Relaxed structures: P42/mnm SnO2(100) on R-3m TlBiTe2(10-14)

3 cells of SnO2(100) on 1 of TlBiTe2(10-14), with [010] along [1-210]; the film is strained by −2.3% and −4.6% in the plane and +4.5% along its normal. The learned potential PET-MAD placed the film on the substrate, for up to three pairs of terminations. DFT then relaxed up to 6 Å on each side of the interface, with the rest of the substrate held and the rest of the film rigid, and the same atoms of each slab alone.

The interface (7 Bi, 48 O, 24 Sn, 14 Te and 7 Tl atoms), relaxed in r2SCAN+rVV10:
100
Lattice="4.5315 0 0 0 9.3948 0 0 0 56" pbc="T T F"
Tl 4.528 5.733 7.282
Te 2.26 8.278 7.299
Te 2.261 3.242 7.504
Bi 4.526 0.942 7.609
Bi 2.262 3.339 10.55
Te 4.528 1.076 10.559
Tl 2.265 7.952 10.588
Te 4.529 5.478 10.699
Te 2.266 3.151 13.796
Tl 0 0.652 13.897
Bi 0 5.349 13.897
Te 2.266 7.547 13.998
Te 0 5.337 17.055
Tl 2.266 2.838 17.156
Bi 2.266 7.535 17.156
Te 0 0.338 17.257
Te 2.266 7.523 20.315
Bi 0 0.326 20.416
Tl 0 5.023 20.416
Te 2.266 2.524 20.517
Te 4.519 0.264 23.519
Bi 2.248 2.43 23.676
Te 4.513 4.649 23.742
Tl 2.239 7.141 23.785
Bi 4.498 4.398 26.844
Te 2.266 2.246 26.855
Tl 4.46 9.088 26.956
Te 2.267 6.477 27.42
O 0.203 1.312 29.291
O 0.09 4.422 29.259
O 0.056 7.743 29.372
Sn 1.007 6.089 30.084
Sn 0.943 2.901 30.253
Sn 0.931 9.201 30.379
O 2.033 4.48 31.011
O 2.076 1.367 31.096
O 2.048 7.639 31.088
O 4.286 6.056 31.783
O 4.269 2.91 31.877
O 4.278 9.217 31.977
Sn 3.281 4.51 32.672
Sn 3.281 7.603 32.715
Sn 3.242 1.375 32.778
O 2.292 2.959 33.61
O 2.306 6.05 33.601
O 2.29 9.177 33.626
O 0.027 1.37 34.329
O 0.033 4.499 34.291
O 0.031 7.618 34.309
Sn 0.991 2.93 35.2
Sn 0.991 6.061 35.2
Sn 0.991 9.193 35.2
O 1.902 1.368 36.142
O 1.902 4.5 36.142
O 1.902 7.631 36.142
O 4.166 2.934 36.739
O 4.166 6.066 36.739
O 4.166 9.197 36.739
Sn 3.257 1.364 37.681
Sn 3.257 4.496 37.681
Sn 3.257 7.627 37.681
O 2.343 2.926 38.621
O 2.343 6.057 38.621
O 2.343 9.189 38.621
O 0.079 1.359 39.222
O 0.079 4.491 39.222
O 0.079 7.623 39.222
Sn 0.991 2.93 40.163
Sn 0.991 6.061 40.163
Sn 0.991 9.193 40.163
O 1.902 1.368 41.106
O 1.902 4.5 41.106
O 1.902 7.631 41.106
O 4.166 2.934 41.702
O 4.166 6.066 41.702
O 4.166 9.197 41.702
Sn 3.257 1.364 42.645
Sn 3.257 4.496 42.645
Sn 3.257 7.627 42.645
O 2.304 2.93 43.541
O 2.304 6.061 43.541
O 2.304 9.193 43.541
O 0.038 1.363 44.228
O 0.038 4.495 44.228
O 0.038 7.627 44.228
Sn 1.001 2.929 45.121
Sn 1.001 6.061 45.121
Sn 1.001 9.192 45.121
O 2.013 1.364 45.971
O 2.013 4.496 45.971
O 2.013 7.627 45.971
O 4.337 2.929 46.78
O 4.337 6.061 46.78
O 4.337 9.193 46.78
Sn 3.21 1.364 47.611
Sn 3.21 4.495 47.611
Sn 3.21 7.627 47.611
O 2.561 2.929 48.643
O 2.561 6.061 48.643
O 2.561 9.192 48.643

The slab of R-3m TlBiTe2(10-14) alone (7 Bi, 14 Te and 7 Tl atoms), relaxed in r2SCAN+rVV10:
28
Lattice="4.5315 0 0 0 9.3948 0 0 0 33.6" pbc="T T F"
Tl 4.528 5.733 6.911
Te 2.26 8.278 6.928
Te 2.261 3.242 7.133
Bi 4.526 0.942 7.238
Te 4.528 1.076 10.188
Bi 2.262 3.339 10.179
Tl 2.265 7.952 10.217
Te 4.529 5.478 10.328
Te 2.266 3.151 13.425
Tl 0 0.652 13.526
Bi 0 5.349 13.526
Te 2.266 7.547 13.627
Te 0 5.337 16.684
Tl 2.266 2.838 16.785
Bi 2.266 7.535 16.785
Te 0 0.338 16.886
Te 2.266 7.523 19.944
Bi 0 0.326 20.045
Tl 0 5.023 20.045
Te 2.266 2.524 20.146
Te 4.53 0.209 23.237
Bi 2.264 2.345 23.397
Te 4.53 4.602 23.363
Tl 2.265 7.123 23.404
Bi 4.53 4.729 26.301
Te 2.265 2.451 26.427
Tl 0 9.312 26.549
Te 2.265 6.821 26.654

The strained slab of P42/mnm SnO2(100) alone (48 O and 24 Sn atoms), relaxed in r2SCAN+rVV10:
72
Lattice="4.5315 0 0 0 9.3948 0 0 0 33.6" pbc="T T F"
O 0.256 1.365 7.083
O 0.256 4.496 7.083
O 0.256 7.628 7.083
Sn 0.911 2.931 8.112
Sn 0.911 6.062 8.112
Sn 0.911 9.194 8.112
O 2.042 1.365 8.943
O 2.042 4.496 8.943
O 2.042 7.628 8.943
O 4.248 2.931 9.748
O 4.248 6.062 9.748
O 4.248 9.194 9.748
Sn 3.236 1.365 10.601
Sn 3.236 4.497 10.601
Sn 3.236 7.628 10.601
O 2.274 2.931 11.496
O 2.274 6.063 11.496
O 2.274 9.194 11.496
O 0.008 1.365 12.18
O 0.008 4.497 12.18
O 0.008 7.628 12.18
Sn 0.962 2.93 13.078
Sn 0.962 6.062 13.078
Sn 0.962 9.194 13.078
O 1.873 1.369 14.02
O 1.873 4.501 14.02
O 1.873 7.632 14.02
O 4.137 2.935 14.617
O 4.137 6.066 14.617
O 4.137 9.198 14.617
Sn 3.228 1.365 15.559
Sn 3.228 4.497 15.559
Sn 3.228 7.628 15.559
O 2.314 2.926 16.499
O 2.314 6.058 16.499
O 2.314 9.19 16.499
O 0.05 1.36 17.1
O 0.05 4.492 17.1
O 0.05 7.624 17.1
Sn 0.962 2.93 18.041
Sn 0.962 6.062 18.041
Sn 0.962 9.194 18.041
O 1.873 1.369 18.984
O 1.873 4.501 18.984
O 1.873 7.632 18.984
O 4.137 2.935 19.58
O 4.137 6.066 19.58
O 4.137 9.198 19.58
Sn 3.228 1.365 20.523
Sn 3.228 4.497 20.523
Sn 3.228 7.628 20.523
O 2.275 2.931 21.419
O 2.275 6.062 21.419
O 2.275 9.194 21.419
O 0.009 1.364 22.106
O 0.009 4.496 22.106
O 0.009 7.628 22.106
Sn 0.973 2.93 22.999
Sn 0.973 6.061 22.999
Sn 0.973 9.193 22.999
O 1.984 1.365 23.849
O 1.984 4.497 23.849
O 1.984 7.628 23.849
O 4.308 2.93 24.658
O 4.308 6.062 24.658
O 4.308 9.193 24.658
Sn 3.182 1.365 25.489
Sn 3.182 4.496 25.489
Sn 3.182 7.628 25.489
O 2.532 2.93 26.521
O 2.532 6.062 26.521
O 2.532 9.193 26.521
